Relaxed point defects in HfCu2Si2 (I4/mmm)

Each is one defect in a periodic cell, named by the atoms that it adds and removes. Nearby atoms may have rearranged, and its site needn't be the most stable one. Unless it was free, the lattice is the bulk crystal's, which may come from another functional.

One interstitial H atom (Cu18HHf9Si18), relaxed in r2SCAN with the lattice free:
46
Lattice="5.5828 5.5674 -5.1156 -5.5674 -5.5828 -5.1156 -5.5701 5.5701 -5.0989" pbc="T T T"
H -5.374 5.376 -13.52
Cu -5.554 3.683 -12.807
Cu -3.68 5.557 -12.807
Si -1.851 1.853 -11.364
Si -5.561 1.847 -11.349
Si -1.844 5.564 -11.349
Hf -3.708 -0.012 -10.221
Hf -3.716 3.719 -10.232
Hf 0.015 3.711 -10.221
Si -5.567 1.85 -9.085
Si -1.851 1.854 -9.101
Si -1.848 5.57 -9.085
Cu -7.424 -1.857 -7.658
Cu -3.706 -1.856 -7.674
Cu -5.571 -0.008 -7.663
Cu -1.869 -0.012 -7.676
Cu -7.426 1.845 -7.665
Cu -3.705 1.84 -7.681
Cu 0.014 1.871 -7.676
Cu -1.838 3.707 -7.681
Cu 1.859 3.709 -7.674
Cu 0.011 5.573 -7.663
Cu -1.842 7.429 -7.665
Cu 1.859 7.426 -7.658
Cu -5.569 3.698 -7.649
Cu -3.695 5.572 -7.649
Si -3.694 -3.71 -6.266
Si -3.691 3.693 -6.268
Si 3.713 3.697 -6.266
Si -3.713 -0.005 -6.239
Si 0.008 -0.005 -6.192
Si 0.008 3.715 -6.239
Hf -5.554 5.557 -5.16
Hf -1.841 -1.849 -5.126
Hf -1.838 1.841 -5.121
Hf 1.852 1.844 -5.126
Hf -5.568 1.857 -5.11
Hf -1.855 5.57 -5.11
Si -3.693 -3.693 -4.004
Si -3.715 0.002 -3.974
Si -3.666 3.668 -4.009
Si 0.001 3.718 -3.974
Si 3.695 3.696 -4.004
Si 0.001 0.001 -3.936
Cu -1.872 0.003 -2.542
Cu 0 1.875 -2.542
